Relaxed structures: Nb6PdGa

In Nb6PdGa, every Nb atom was replaced by Cr or Ta. Each began in the structure of Nb6PdGa, and the atoms and the lattice relaxed within its symmetry.

Nb6PdGa (Pm-3), relaxed in PBEsol (VASP):
{"group": "Pm-3", "cell": {"a": 5.123}, "sites": [["Ga", "1b", 0.5, 0.5, 0.5], ["Nb", "6f", 0, 0.5, 0.2466], ["Pd", "1a", 0, 0, 0]]}

Nb6PdGa (Pm-3), relaxed in MS-B86bl (VASP):
{"group": "Pm-3", "cell": {"a": 5.152}, "sites": [["Ga", "1b", 0.5, 0.5, 0.5], ["Nb", "6f", 0, 0.5, 0.2466], ["Pd", "1a", 0, 0, 0]]}

Cr6PdGa (Pm-3), relaxed in PBEsol (VASP):
{"group": "Pm-3", "cell": {"a": 4.566}, "sites": [["Cr", "6f", 0, 0.5, 0.2599], ["Ga", "1b", 0.5, 0.5, 0.5], ["Pd", "1a", 0, 0, 0]]}

Cr6PdGa (Pm-3), relaxed in MS-B86bl (VASP):
{"group": "Pm-3", "cell": {"a": 4.578}, "sites": [["Cr", "6f", 0, 0.5, 0.2611], ["Ga", "1b", 0.5, 0.5, 0.5], ["Pd", "1a", 0, 0, 0]]}

Ta6PdGa (Pm-3), relaxed in PBEsol (VASP):
{"group": "Pm-3", "cell": {"a": 5.135}, "sites": [["Ga", "1b", 0.5, 0.5, 0.5], ["Pd", "1a", 0, 0, 0], ["Ta", "6f", 0, 0.5, 0.2486]]}

Ta6PdGa (Pm-3), relaxed in MS-B86bl (VASP):
{"group": "Pm-3", "cell": {"a": 5.147}, "sites": [["Ga", "1b", 0.5, 0.5, 0.5], ["Pd", "1a", 0, 0, 0], ["Ta", "6f", 0, 0.5, 0.2485]]}
